Relaxed point defects in GaAlSbAs (R3m)

Each is one defect in a periodic cell, named by the atoms that it adds and removes. Nearby atoms may have rearranged, and its site needn't be the most stable one. Unless it was free, the lattice is the bulk crystal's, which may come from another functional.

Ge in place of one As atom (Al24As23Ga24GeSb24, charge -1), relaxed in r2SCAN:
96
Lattice="4.1938 -12.1065 -6.8504 8.3877 -9.6852 6.8504 -10.4846 -10.8959 0" pbc="T T T"
As -2.093 -20.574 -6.1
As 0.003 -16.944 -6.086
As 2.092 -13.317 -6.088
Al -4.207 -24.212 -3.629
Al -0.004 -24.22 -3.631
Al -6.289 -20.604 -3.63
Al -2.099 -20.589 -3.643
Al 2.099 -20.587 -3.634
Al -4.197 -16.963 -3.621
Al 0.003 -16.954 -3.627
Al 4.201 -16.953 -3.635
Al -2.09 -13.322 -3.629
Al 2.112 -13.316 -3.629
Al 0.006 -9.689 -3.639
Sb 2.1 -25.423 -2.651
Sb 0 -21.795 -2.65
Sb 4.199 -21.795 -2.657
Sb 6.294 -18.168 -2.652
Sb -0.001 -7.266 -2.654
Sb -2.102 -25.423 -2.649
Sb -4.18 -21.789 -2.649
Sb -6.292 -18.173 -2.645
Sb -2.094 -18.167 -2.644
Sb 2.102 -18.164 -2.648
Sb -4.189 -14.532 -2.649
Sb 0.008 -14.529 -2.647
Sb 4.196 -14.544 -2.644
Sb -2.095 -10.895 -2.649
Sb 2.086 -10.892 -2.649
Ga 4.186 -29.059 -0.005
Ga 2.095 -25.427 -0.002
Ga 6.282 -25.428 -0.005
Ga -0.01 -21.808 0.003
Ga 4.201 -21.79 -0.009
Ga 8.393 -21.775 -0.005
Ga -2.114 -18.159 0.007
Ga 2.083 -18.154 0.004
Ga 10.481 -18.16 -0.006
Ga 6.298 -18.147 -0.002
Ga -4.2 -14.529 0
Ga 0.003 -14.516 0.006
Ga 4.187 -14.456 0.019
Ga 8.374 -14.526 0.005
Ga -6.302 -10.897 -0.004
Ga -2.097 -10.902 0.002
Ga 2.156 -10.936 0.012
Ga 6.228 -10.929 0.015
Ga -4.188 -7.26 -0.016
Ga 0.016 -7.262 -0.005
Ga 4.186 -7.276 0.006
Ga -2.083 -3.635 -0.003
Ga 2.093 -3.633 -0.006
As 6.277 -15.736 0.749
As 2.091 -30.267 0.76
As -0.003 -26.631 0.759
As 4.188 -26.637 0.773
As -2.103 -22.995 0.75
As 2.103 -22.999 0.759
As 6.296 -22.998 0.763
As -4.193 -19.373 0.752
As -0.009 -19.377 0.758
As 4.194 -19.363 0.756
As 8.384 -19.359 0.762
As -6.295 -15.738 0.759
As -2.096 -15.729 0.759
As 2.099 -15.739 0.751
As -8.396 -12.104 0.761
As -4.204 -12.101 0.76
As -0.002 -12.09 0.752
Ge 4.191 -12.102 0.797
As -2.092 -8.469 0.757
As 2.087 -8.482 0.75
As 0.004 -4.844 0.765
Al 0.004 -26.644 3.217
Al -2.098 -23.015 3.205
Al 2.103 -23.01 3.217
Al -4.199 -19.378 3.207
Al -0.002 -19.377 3.216
Al 4.198 -19.374 3.215
Al -6.291 -15.74 3.218
Al -2.096 -15.742 3.217
Al 2.096 -15.738 3.208
Al 6.297 -15.736 3.203
Al 0.008 -12.116 3.209
Al 4.201 -12.114 3.236
Al 2.106 -8.483 3.205
Sb 0.003 -24.216 4.195
Sb -2.099 -20.588 4.191
Sb 2.099 -20.584 4.196
Sb -4.192 -16.953 4.197
Sb 0.003 -16.952 4.198
Sb 4.198 -16.946 4.188
Sb 2.098 -13.322 4.214
Sb 6.3 -13.323 4.218
Sb 4.196 -9.686 4.214
Ga 8.377 -9.689 6.839

One interstitial H atom (Al12As12Ga12HSb12, charge +1), relaxed in r2SCAN:
49
Lattice="-8.3877 2.4213 -6.8504 -2.0969 -8.4746 -6.8504 -10.4846 1.2107 6.8504" pbc="T T T"
Al -10.485 -3.609 -10.499
Sb -12.583 -4.816 -9.525
Sb -8.392 -4.824 -9.528
Ga -16.778 -4.824 -6.874
Ga -12.672 -4.714 -6.896
Ga -8.292 -4.696 -6.903
Ga -10.481 -1.164 -6.879
As -14.675 -6.02 -6.103
As -6.281 -6.011 -6.11
As -16.766 -2.412 -6.108
As -12.577 -2.351 -6.093
As -8.353 -2.33 -6.113
As -10.482 1.243 -6.096
As -10.479 -5.632 -6.024
Al -6.294 -6.033 -3.657
Al -16.772 -2.415 -3.652
Al -8.383 -2.44 -3.667
Al -14.671 -6.031 -3.648
Al -10.488 -6.041 -3.58
Al -12.593 -2.407 -3.638
Al -4.191 -2.41 -3.65
Al -14.697 1.212 -3.629
Al -10.514 1.236 -3.638
Al -6.261 1.228 -3.639
Sb -8.377 -7.258 -2.675
Sb -14.682 -3.619 -2.664
Sb -10.49 -3.606 -2.66
Sb -6.285 -3.62 -2.668
Sb -2.098 -3.614 -2.668
Sb -16.774 -0.004 -2.652
Sb -12.589 0.013 -2.666
Sb -8.388 0.003 -2.73
Sb -4.178 0.008 -2.675
Ga -8.382 -0.514 -0.171
Ga -12.586 -7.256 -0.015
Ga -10.504 -3.68 -0.016
Ga -14.671 -3.605 -0.023
Ga -6.29 -3.649 -0.026
Ga -12.59 0.036 -0.031
Ga -4.174 0.047 -0.043
Ga -16.739 0.055 -0.007
H -8.397 1.429 0.157
As -12.594 -4.841 0.746
As -14.659 -1.183 0.748
As -10.533 -1.267 0.762
As -6.228 -1.24 0.762
As -16.764 2.461 0.753
Al -10.47 -1.214 3.224
Sb -10.494 1.21 4.182

One interstitial H atom (Al12As12Ga12HSb12, charge -1), loosely relaxed in r2SCAN:
49
Lattice="-8.3877 2.4213 -6.8504 -2.0969 -8.4746 -6.8504 -10.4846 1.2107 6.8504" pbc="T T T"
Al -10.579 -3.653 -10.473
Sb -8.453 -4.885 -9.565
Sb -12.799 -4.714 -9.61
Ga -12.559 -4.818 -6.962
Ga -8.361 -4.83 -6.917
Ga -10.428 -1.179 -6.851
Ga -16.756 -4.821 -6.823
Ga -14.588 -1.159 -6.731
As -10.465 -6.045 -6.15
As -6.246 -6.012 -6.166
As -8.324 -2.407 -6.165
As -14.641 -6.018 -6.097
As -16.717 -2.391 -6.069
As -12.499 -2.416 -6.063
As -10.438 1.232 -6.063
H -8.07 -4.663 -4.295
Al -6.676 -5.718 -3.761
Al -8.29 -2.93 -3.76
Al -10.526 -6.078 -3.669
Al -14.658 -6.001 -3.643
Al -16.808 -2.438 -3.618
Al -12.518 -2.388 -3.611
Al -4.072 -2.354 -3.629
Al -6.354 1.134 -3.622
Al -14.614 1.247 -3.609
Al -10.371 1.274 -3.577
Sb -8.385 -0.257 -2.758
Sb -14.651 -3.581 -2.668
Sb -2.024 -3.646 -2.658
Sb -16.715 0.001 -2.664
Sb -12.505 0.041 -2.659
Sb -4.167 0.067 -2.659
Sb -8.448 -7.252 -2.604
Sb -10.505 -3.692 -2.598
Sb -6.093 -3.52 -2.491
Ga -8.353 0.004 -0.113
Ga -12.559 -7.256 -0.016
Ga -14.633 -3.613 -0.023
Ga -10.456 -3.633 0.034
Ga -16.732 0.029 -0.02
Ga -12.542 0.022 -0.009
Ga -4.131 0.025 -0.002
As -12.562 -4.83 0.768
As -14.629 -1.185 0.76
As -10.435 -1.199 0.751
As -6.242 -1.143 0.789
As -16.749 2.43 0.767
Al -10.428 -1.223 3.205
Sb -10.513 1.19 4.183

One interstitial H atom (Al12As12Ga12HSb12, atomic moments summing to 0.5 μB), loosely relaxed in r2SCAN:
49
Lattice="-8.3877 2.4213 -6.8504 -2.0969 -8.4746 -6.8504 -10.4846 1.2107 6.8504" pbc="T T T"
Al -10.491 -3.626 -10.498
Sb -12.577 -4.844 -9.518
Sb -8.383 -4.835 -9.546
Ga -16.754 -4.821 -6.892
Ga -12.635 -4.726 -6.877
Ga -8.279 -4.705 -6.916
Ga -10.505 -1.193 -6.876
As -14.661 -6.041 -6.118
As -6.276 -6.037 -6.123
As -16.768 -2.408 -6.121
As -12.62 -2.359 -6.104
As -8.346 -2.337 -6.138
As -10.482 1.22 -6.109
As -10.428 -5.493 -5.961
Al -14.663 -6.043 -3.661
Al -6.278 -6.047 -3.665
Al -16.77 -2.41 -3.667
Al -8.385 -2.429 -3.691
Al -4.194 -2.416 -3.66
Al -14.678 1.22 -3.671
Al -6.278 1.211 -3.658
Al -10.471 -5.956 -3.565
Al -12.596 -2.402 -3.646
Al -10.479 1.204 -3.647
Sb -8.382 -7.25 -2.693
Sb -14.682 -3.625 -2.675
Sb -6.292 -3.627 -2.688
Sb -2.102 -3.623 -2.67
Sb -16.762 0.011 -2.678
Sb -12.587 0.018 -2.663
Sb -8.373 -0.025 -2.724
Sb -4.177 0.006 -2.686
Sb -10.489 -3.553 -2.611
Ga -8.431 -0.3 -0.093
Ga -10.538 -3.679 0.019
Ga -14.676 -3.626 -0.026
Ga -6.298 -3.621 -0.04
Ga -12.583 -0.008 -0.018
Ga -4.185 0.001 -0.043
Ga -16.739 0.062 -0.025
H -8.461 1.36 0.387
As -12.609 -4.878 0.748
As -14.671 -1.197 0.735
As -6.243 -1.237 0.729
As -16.74 2.467 0.733
As -10.548 -1.304 0.762
Al -10.481 -1.212 3.209
Sb -10.465 1.221 4.163
Ga -10.485 1.199 6.822

One interstitial Na atom (Al24As24Ga24NaSb24, charge +1), relaxed in r2SCAN:
97
Lattice="4.1938 -12.1065 -6.8504 8.3877 -9.6852 6.8504 -10.4846 -10.8959 0" pbc="T T T"
As -2.095 -20.586 -6.08
As 0.001 -16.974 -6.07
As 2.122 -13.3 -6.066
Al -4.184 -24.216 -3.626
Al 0.005 -24.214 -3.625
Al -6.283 -20.585 -3.621
Al -2.089 -20.587 -3.625
Al 2.1 -20.584 -3.623
Al -4.196 -16.955 -3.587
Al 0.004 -16.955 -3.611
Al 4.207 -16.959 -3.587
Al -2.092 -13.319 -3.61
Al 2.101 -13.323 -3.609
Al 0.003 -9.679 -3.587
Sb -2.091 -25.422 -2.644
Sb 2.102 -25.422 -2.647
Sb -4.186 -21.793 -2.65
Sb 0.007 -21.791 -2.645
Sb 4.196 -21.791 -2.637
Sb -6.296 -18.166 -2.632
Sb -2.09 -18.166 -2.641
Sb 2.1 -18.164 -2.641
Sb 6.312 -18.163 -2.634
Sb -4.189 -14.524 -2.639
Sb 0.004 -14.531 -2.642
Sb 4.205 -14.527 -2.646
Sb -2.098 -10.895 -2.641
Sb 2.104 -10.896 -2.644
Sb 0.008 -7.251 -2.634
Ga 4.192 -29.089 -0.004
Ga 0.028 -29.024 -0.006
Ga -2.101 -25.413 -0.003
Ga 2.063 -25.399 -0.007
Ga -4.174 -21.776 -0.01
Ga 0 -21.78 -0.003
Ga 4.173 -21.774 0.003
Ga -6.286 -18.158 0.009
Ga -2.09 -18.153 0.002
Ga 2.092 -18.156 0.002
Ga 6.264 -18.131 0.002
Ga -8.344 -14.514 -0.002
Ga -4.181 -14.525 0.006
Ga 0.001 -14.527 0.004
Ga 4.188 -14.538 -0.007
Ga -10.463 -10.889 -0.001
Ga -6.281 -10.898 0
Ga -2.099 -10.898 0.002
Ga 2.084 -10.893 -0.004
Ga -4.193 -7.287 0.003
Ga 0.008 -7.297 0.004
Ga 6.135 -25.507 0.052
Ga 8.389 -21.605 0.053
Ga -1.939 -3.721 0.056
As 4.197 -12.1 0.713
As 2.097 -30.266 0.772
As 4.106 -26.677 0.804
As -0.007 -26.615 0.771
As -2.092 -22.992 0.763
As 2.09 -22.987 0.771
As 6.268 -22.979 0.782
As -4.187 -19.36 0.765
As 0.001 -19.361 0.767
As 4.188 -19.357 0.772
As 8.39 -19.26 0.808
As -6.273 -15.735 0.771
As -2.09 -15.732 0.768
As 2.095 -15.733 0.763
As 6.287 -15.719 0.766
As -8.376 -12.099 0.77
As -4.188 -12.103 0.77
As -0.002 -12.104 0.763
As -2.095 -8.478 0.772
As 2.105 -8.478 0.768
As 0.093 -4.887 0.807
Al 4.202 -12.109 3.137
Al 0.008 -26.632 3.229
Al -2.072 -22.991 3.215
Al 2.105 -23 3.227
Al -4.164 -19.363 3.218
Al 0.013 -19.372 3.222
Al 4.197 -19.374 3.226
Al 2.103 -15.764 3.217
Al 6.29 -15.761 3.22
Al -6.28 -15.736 3.226
Al -2.088 -15.738 3.223
Al -0.009 -12.096 3.216
Al 2.082 -8.472 3.221
Sb 0.009 -24.209 4.206
Sb -2.083 -20.579 4.209
Sb 2.104 -20.58 4.208
Sb 0.003 -16.951 4.207
Sb 4.198 -16.952 4.213
Sb -4.184 -16.945 4.205
Sb 2.079 -13.333 4.188
Sb 6.325 -13.331 4.193
Sb 4.201 -9.653 4.191
Na 4.197 -12.103 6.013

One interstitial Mg atom (Al12As12Ga12MgSb12, charge +2), relaxed in r2SCAN:
49
Lattice="-8.3877 2.4213 -6.8504 -2.0969 -8.4746 -6.8504 -10.4846 1.2107 6.8504" pbc="T T T"
Al -10.487 -3.799 -10.548
Sb -12.605 -4.864 -9.499
Sb -8.354 -4.844 -9.5
Ga -12.582 -4.866 -6.852
Ga -8.399 -4.863 -6.857
Ga -16.756 -4.838 -6.858
Ga -4.203 -4.844 -6.861
Ga -14.677 -1.227 -6.86
Ga -6.28 -1.247 -6.86
Ga -20.891 -4.811 -6.842
Ga -10.481 -1.336 -6.802
As -14.672 -6.069 -6.111
As -10.477 -6.071 -6.124
As -6.292 -6.036 -6.09
As -12.598 -2.456 -6.089
As -8.357 -2.454 -6.086
As -16.757 -2.429 -6.103
As -10.476 1.197 -6.039
Al -14.69 -6.023 -3.665
Al -10.37 -6.009 -3.691
Al -16.755 -2.429 -3.659
Al -6.418 1.262 -3.699
Al -6.299 -6.067 -3.638
Al -12.579 -2.452 -3.638
Al -8.382 -2.455 -3.635
Al -4.221 -2.458 -3.65
Al -14.684 1.196 -3.637
Al -10.512 1.174 -3.549
Sb -2.089 -3.785 -2.694
Sb -12.613 -0.041 -2.654
Sb -8.4 -0.041 -2.653
Sb -4.304 0.052 -2.695
Sb -8.374 -7.294 -2.647
Sb -6.293 -3.658 -2.645
Sb -14.678 -3.635 -2.648
Sb -10.484 -3.636 -2.649
Sb -16.76 -0.027 -2.646
Mg -2.113 -1.241 -1.746
Ga -10.454 -3.643 -0.01
Ga -12.58 -0.014 -0.014
Ga -8.395 -0.021 -0.004
Ga -4.285 0.038 0.048
As -12.569 -4.827 0.725
As -10.485 -1.224 0.739
As -16.746 2.398 0.721
As -14.659 -1.219 0.755
As -6.313 -1.234 0.762
Al -10.448 -1.267 3.185
Sb -10.4 1.238 4.132

One interstitial Mg atom (Al12As12Ga12MgSb12), relaxed in r2SCAN:
49
Lattice="-8.3877 2.4213 -6.8504 -2.0969 -8.4746 -6.8504 -10.4846 1.2107 6.8504" pbc="T T T"
Al -10.502 -3.643 -10.498
Sb -12.579 -4.857 -9.506
Sb -8.429 -4.861 -9.451
Ga -16.868 -4.939 -6.878
Ga -12.563 -4.807 -6.853
Ga -8.433 -4.862 -6.813
Ga -10.23 -1.398 -6.791
Ga -14.992 -1.409 -6.574
As -10.507 -6.062 -6.062
As -14.676 -6.006 -6.112
As -6.239 -5.87 -6.054
As -12.479 -2.359 -6.138
As -10.503 1.195 -6.135
As -17.145 -2.618 -6.044
As -8.176 -2.459 -6.047
Al -14.669 -6.043 -3.653
Al -12.556 -2.401 -3.686
Al -4.217 -2.435 -3.723
Al -14.651 1.226 -3.683
Al -10.496 1.207 -3.675
Al -10.487 -6.052 -3.615
Al -6.266 -6.014 -3.596
Al -16.858 -2.459 -3.629
Al -8.335 -2.415 -3.592
Al -6.312 1.207 -3.643
Sb -8.377 -7.263 -2.673
Sb -14.68 -3.6 -2.72
Sb -10.479 -3.618 -2.676
Sb -2.087 -3.636 -2.653
Sb -16.754 -0.005 -2.714
Sb -12.574 0.007 -2.675
Sb -8.402 0.013 -2.658
Sb -4.195 0.012 -2.653
Sb -6.276 -3.626 -2.548
Mg -4.251 -2.464 -0.773
Ga -14.647 -3.531 -0.055
Ga -16.653 -0.015 -0.05
Ga -10.626 -3.652 -0.032
Ga -8.346 0.004 -0.005
Ga -0.022 -0.011 -0.02
Ga -12.468 0.068 -0.037
Ga -4.217 0.289 0.056
As -12.669 -4.836 0.742
As -10.446 -1.222 0.737
As -6.19 -1.155 0.715
As -14.534 -1.133 0.692
As -16.812 2.353 0.747
Al -10.476 -1.201 3.196
Sb -10.489 1.212 4.191

One interstitial Cl atom (Al12As12ClGa12Sb12, charge +1), relaxed in r2SCAN:
49
Lattice="-8.3877 2.4213 -6.8504 -2.0969 -8.4746 -6.8504 -10.4846 1.2107 6.8504" pbc="T T T"
Al -10.405 -3.836 -10.596
Sb -8.325 -4.851 -9.475
Sb -12.619 -4.804 -9.457
Sb -11.191 -1.787 -9.261
Ga -16.787 -4.823 -6.851
Ga -12.613 -4.84 -6.778
Ga -8.389 -4.806 -6.834
Ga -4.258 -4.838 -6.809
Ga -10.672 -1.314 -6.643
As -6.319 -6.057 -6.06
As -14.705 -6.032 -6.062
As -10.462 -5.997 -6.088
As -16.808 -2.405 -6.089
As -8.424 -2.37 -6.118
As -10.486 1.205 -6.112
As -12.75 -2.459 -5.929
Al -10.261 -5.798 -3.657
Al -16.804 -2.377 -3.652
Al -8.465 -2.241 -3.665
Al -14.658 -6.056 -3.615
Al -6.328 -6.04 -3.613
Al -4.424 -2.497 -3.637
Al -14.621 1.22 -3.635
Al -10.456 1.23 -3.645
Al -6.171 1.218 -3.637
Al -12.728 -2.426 -3.496
Sb -12.37 -6.898 -2.68
Sb -16.713 0.018 -2.656
Sb -8.311 0.135 -2.65
Sb -8.378 -7.274 -2.635
Sb -14.802 -3.656 -2.582
Sb -6.526 -3.624 -2.638
Sb -10.504 -3.441 -2.627
Sb -4.135 -0.093 -2.643
Sb -12.549 0.028 -2.614
Cl -1.274 -2.266 -2.459
Ga -12.556 -7.253 -0.052
Ga -10.48 -3.597 0.01
Ga -6.364 -3.604 0.01
Ga -16.792 0.046 -0.009
Ga -12.609 0.039 0.034
Ga -8.366 0.049 -0.019
Ga -4.206 -0.001 0.003
As -12.589 -4.823 0.704
As -10.469 -1.152 0.728
As -14.705 -1.205 0.769
As -6.294 -1.187 0.765
As -16.763 2.448 0.762
Al -10.002 -0.792 3.067

One interstitial Cl atom (Al12As12ClGa12Sb12, atomic moments summing to 0.6 μB), loosely relaxed in r2SCAN:
49
Lattice="-8.3877 2.4213 -6.8504 -2.0969 -8.4746 -6.8504 -10.4846 1.2107 6.8504" pbc="T T T"
Al -10.443 -3.814 -10.599
Sb -12.632 -4.829 -9.466
Sb -8.347 -4.828 -9.482
Sb -11.295 -1.842 -9.202
Ga -16.787 -4.827 -6.844
Ga -12.63 -4.841 -6.789
Ga -8.38 -4.785 -6.831
Ga -4.259 -4.842 -6.801
Ga -10.67 -1.295 -6.641
As -14.712 -6.052 -6.064
As -6.327 -6.061 -6.066
As -10.458 -5.975 -6.092
As -16.823 -2.405 -6.089
As -8.407 -2.351 -6.119
As -10.451 1.224 -6.099
As -12.76 -2.476 -5.94
Al -10.268 -5.786 -3.662
Al -16.809 -2.373 -3.653
Al -8.459 -2.241 -3.672
Al -14.656 -6.072 -3.619
Al -6.324 -6.033 -3.618
Al -4.405 -2.513 -3.64
Al -14.609 1.23 -3.643
Al -10.462 1.22 -3.643
Al -6.162 1.231 -3.638
Al -12.743 -2.442 -3.513
Sb -12.36 -6.908 -2.692
Sb -16.699 0.028 -2.664
Sb -8.303 0.139 -2.651
Sb -8.38 -7.262 -2.635
Sb -14.811 -3.67 -2.583
Sb -6.525 -3.619 -2.634
Sb -10.504 -3.429 -2.632
Sb -4.131 -0.103 -2.641
Sb -12.55 0.011 -2.624
Cl -1.274 -2.314 -2.447
Ga -12.55 -7.221 -0.051
Ga -10.477 -3.574 0.013
Ga -6.364 -3.621 0.02
Ga -16.774 0.04 -0.007
Ga -12.599 0.026 0.036
Ga -4.178 -0.008 0.017
Ga -8.336 0.073 -0.012
As -12.581 -4.805 0.699
As -10.44 -1.134 0.72
As -14.7 -1.212 0.767
As -6.281 -1.191 0.759
As -16.765 2.452 0.759
Al -10.021 -0.804 3.076

One interstitial S atom (Al12As12Ga12SSb12, charge -2), relaxed in r2SCAN:
49
Lattice="-8.3877 2.4213 -6.8504 -2.0969 -8.4746 -6.8504 -10.4846 1.2107 6.8504" pbc="T T T"
Al -10.452 -3.603 -10.444
Sb -12.551 -4.837 -9.516
Sb -8.36 -4.829 -9.476
Ga -4.298 -4.896 -6.9
Ga -16.742 -4.806 -6.852
Ga -12.56 -4.737 -6.883
Ga -6.381 -1.279 -6.899
Ga -8.416 -4.856 -6.818
Ga -14.691 -1.215 -6.826
Ga -20.868 -4.784 -6.732
Ga -10.5 -1.225 -6.708
As -14.612 -5.896 -6.186
As -10.499 -6.063 -6.097
As -16.775 -2.426 -6.053
As -6.328 -6.076 -6.016
As -12.593 -2.39 -6.003
As -8.424 -2.439 -6.015
As -10.432 1.24 -6.031
Al -14.676 -6.3 -3.692
Al -4.056 -2.345 -3.678
Al -10.454 -6.039 -3.632
Al -6.274 -6.01 -3.568
Al -12.631 -2.471 -3.556
Al -16.729 -2.393 -3.58
Al -8.341 -2.428 -3.568
Al -14.748 1.193 -3.558
Al -10.508 1.195 -3.589
Al -6.246 1.221 -3.594
Sb -14.701 -3.792 -2.69
Sb -8.365 0.022 -2.664
Sb -16.925 0.062 -2.687
Sb -8.366 -7.253 -2.643
Sb -10.463 -3.622 -2.647
Sb -6.212 -3.586 -2.62
Sb -12.622 -0.021 -2.643
Sb -4.264 0.011 -2.45
Sb -2.123 -3.704 -2.448
Ga -10.429 -3.629 -0.005
Ga -12.55 0.015 0.027
Ga -8.295 -0.036 -0.03
Ga -4.213 -0.006 0.14
As -14.852 -1.318 0.651
As -10.32 -1.241 0.668
As -12.573 -4.762 0.803
As -6.275 -1.23 0.845
As -16.704 2.384 0.803
S -12.647 -0.036 2.338
Al -10.701 -1.086 3.16
Sb -10.379 1.271 4.356

One interstitial S atom (Al12As12Ga12SSb12), loosely relaxed in r2SCAN:
49
Lattice="-8.3877 2.4213 -6.8504 -2.0969 -8.4746 -6.8504 -10.4846 1.2107 6.8504" pbc="T T T"
Al -10.5 -3.645 -10.459
Sb -12.606 -4.856 -9.512
Sb -8.42 -4.886 -9.487
Ga -6.764 -1.006 -6.98
Ga -16.791 -4.843 -6.898
Ga -12.589 -4.834 -6.867
Ga -8.411 -4.836 -6.851
Ga -14.764 -1.247 -6.815
Ga -10.673 -1.215 -6.83
As -10.492 -6.07 -6.108
As -6.273 -6.051 -6.113
As -14.674 -6.026 -6.122
As -12.689 -2.44 -6.063
As -8.66 -2.413 -6.087
As -10.503 1.218 -6.132
As -16.815 -2.456 -6.045
S -5.603 -2.51 -5.736
Al -14.706 -6.086 -3.666
Al -10.52 -6.073 -3.657
Al -4.242 -2.48 -3.682
Al -10.483 1.221 -3.689
Al -6.319 1.18 -3.66
Al -6.301 -6.051 -3.649
Al -16.821 -2.461 -3.588
Al -12.601 -2.451 -3.618
Al -8.402 -2.456 -3.636
Al -14.715 1.222 -3.648
Sb -8.407 -7.259 -2.685
Sb -14.699 -3.669 -2.664
Sb -10.505 -3.664 -2.651
Sb -16.831 -0.002 -2.705
Sb -12.588 0.01 -2.747
Sb -8.417 -0.026 -2.683
Sb -4.218 -0.048 -2.715
Sb -6.322 -3.662 -2.583
Sb -2.152 -3.653 -2.593
Ga -14.523 -3.85 -0.056
Ga -12.389 0.114 -0.147
Ga -10.495 -3.687 -0.009
Ga -0.016 -0.053 -0.043
Ga -8.349 -0.017 -0.03
Ga -4.209 0.003 -0.043
As -10.425 -1.232 0.718
As -6.286 -1.22 0.747
As -16.804 2.471 0.735
As -12.512 -4.991 0.783
As -13.838 -1.6 0.848
Al -10.566 -1.236 3.178
Sb -10.513 1.184 4.165

One interstitial S atom (Al12As12Ga12SSb12, charge -1, atomic moments summing to 0.6 μB), relaxed in r2SCAN:
49
Lattice="-8.3877 2.4213 -6.8504 -2.0969 -8.4746 -6.8504 -10.4846 1.2107 6.8504" pbc="T T T"
Ga -10.399 -6.005 -13.587
Al -10.461 -3.627 -10.458
Sb -12.559 -4.835 -9.507
Sb -8.36 -4.828 -9.479
Ga -4.273 -4.9 -6.907
Ga -16.769 -4.806 -6.855
Ga -12.565 -4.759 -6.872
Ga -6.381 -1.255 -6.906
Ga -8.411 -4.854 -6.825
Ga -14.68 -1.21 -6.804
Ga -10.507 -1.216 -6.713
As -14.637 -5.906 -6.161
As -10.495 -6.065 -6.102
As -6.321 -6.066 -6.031
As -16.764 -2.421 -6.047
As -12.592 -2.398 -6.003
As -8.42 -2.438 -6.034
As -10.442 1.238 -6.031
Al -14.675 -6.27 -3.672
Al -4.073 -2.349 -3.688
Al -10.46 -6.04 -3.648
Al -6.264 -6.006 -3.587
Al -12.61 -2.469 -3.555
Al -16.724 -2.394 -3.578
Al -8.337 -2.419 -3.592
Al -14.735 1.212 -3.55
Al -10.501 1.203 -3.586
Al -6.273 1.222 -3.603
Sb -14.685 -3.771 -2.688
Sb -8.374 0.015 -2.656
Sb -16.896 0.06 -2.686
Sb -8.37 -7.231 -2.644
Sb -10.449 -3.633 -2.647
Sb -6.221 -3.588 -2.606
Sb -12.611 -0.016 -2.641
Sb -2.104 -3.719 -2.468
Sb -4.269 0.04 -2.461
Ga -10.439 -3.648 -0.007
Ga -12.551 0.015 0.016
Ga -8.308 -0.035 -0.022
Ga -4.213 -0.01 0.141
As -14.861 -1.316 0.663
As -10.334 -1.256 0.687
As -12.575 -4.777 0.794
As -16.719 2.389 0.799
As -6.278 -1.229 0.851
S -12.647 -0.042 2.373
Al -10.667 -1.108 3.174
Sb -10.381 1.264 4.353

One interstitial Ag atom (AgAl12As12Ga12Sb12, charge +1), relaxed in r2SCAN:
49
Lattice="-8.3877 2.4213 -6.8504 -2.0969 -8.4746 -6.8504 -10.4846 1.2107 6.8504" pbc="T T T"
Al -10.467 -3.659 -10.522
Sb -12.564 -4.828 -9.517
Sb -8.378 -4.848 -9.512
Ga -16.778 -4.831 -6.877
Ga -12.548 -4.83 -6.875
Ga -8.368 -4.845 -6.87
Ga -8.385 2.414 -6.853
Ga -4.183 -4.849 -6.832
Ga -14.663 -1.214 -6.836
Ga -10.463 -1.204 -6.847
Ga -6.285 -1.212 -6.832
As -14.66 -6.005 -6.103
As -10.457 -6.049 -6.125
As -6.274 -6.049 -6.103
As -16.755 -2.419 -6.103
As -12.555 -2.412 -6.105
As -8.368 -2.426 -6.103
As -10.462 1.215 -6.105
Al -6.277 -6.064 -3.65
Al -10.438 -6.038 -3.684
Al -16.787 -2.432 -3.659
Al -12.54 -2.408 -3.653
Al -8.384 -2.42 -3.651
Al -14.644 1.224 -3.654
Al -6.304 1.224 -3.675
Al -14.653 -5.889 -3.607
Al -4.264 -2.467 -3.588
Al -10.428 1.236 -3.647
Sb -8.375 -7.263 -2.669
Sb -2.055 -3.674 -2.654
Sb -10.469 -3.639 -2.669
Sb -12.531 0.023 -2.707
Sb -8.362 -0.01 -2.667
Sb -4.206 0.053 -2.652
Sb -6.332 -3.664 -2.625
Sb -14.661 -3.522 -2.621
Sb -16.677 -0.043 -2.622
Ga -12.566 -0.002 -0.089
Ga -10.467 -3.655 -0.027
Ga -8.35 0.004 -0.025
Ga -4.17 0.001 0.003
As -12.56 -4.845 0.734
As -10.428 -1.233 0.74
As -6.26 -1.209 0.745
As -16.761 2.427 0.731
As -14.675 -1.218 0.773
Ag -12.526 0.04 2.639
Al -10.337 -1.274 3.234
Sb -10.423 1.242 4.196

One interstitial Ag atom (AgAl12As12Ga12Sb12, charge -1), relaxed in r2SCAN:
49
Lattice="-8.3877 2.4213 -6.8504 -2.0969 -8.4746 -6.8504 -10.4846 1.2107 6.8504" pbc="T T T"
Al -10.484 -3.641 -10.549
Sb -8.409 -4.861 -9.518
Sb -12.574 -4.815 -9.529
Ga -8.408 -4.855 -6.858
Ga -16.742 -4.833 -6.886
Ga -12.549 -4.721 -6.888
Ga -4.3 -4.853 -6.845
Ga -20.901 -4.809 -6.843
Ga -14.735 -1.25 -6.801
Ga -6.349 -1.302 -6.847
Ga -10.491 -1.155 -6.803
As -10.486 -6.066 -6.155
As -14.593 -5.898 -6.16
As -6.328 -6.102 -6.098
As -16.832 -2.455 -6.09
As -12.585 -2.361 -6.075
As -8.448 -2.431 -6.098
As -10.387 1.26 -6.062
Al -10.476 -6.056 -3.708
Al -6.315 -6.084 -3.654
Al -14.677 -5.944 -3.684
Al -16.812 -2.445 -3.65
Al -8.429 -2.432 -3.653
Al -6.295 1.209 -3.704
Al -4.338 -2.508 -3.621
Al -12.594 -2.376 -3.612
Al -14.641 1.173 -3.611
Al -10.48 1.211 -3.591
Sb -8.409 -7.285 -2.684
Sb -10.513 -3.651 -2.685
Sb -8.356 -0.011 -2.684
Sb -6.391 -3.69 -2.604
Sb -2.097 -3.681 -2.623
Sb -14.693 -3.582 -2.639
Sb -16.74 -0.041 -2.643
Sb -4.235 0.02 -2.623
Sb -12.558 0.011 -2.531
Ga -10.461 -3.617 -0.035
Ga -8.247 -0.05 -0.042
Ga -4.136 -0.038 0.048
Ga -12.502 0.034 0.189
As -12.588 -4.796 0.71
As -14.789 -1.277 0.741
As -10.295 -1.221 0.687
As -16.73 2.39 0.705
As -6.22 -1.25 0.778
Ag -12.643 -0.04 2.751
Al -10.389 -1.265 3.164
Sb -10.456 1.227 4.195
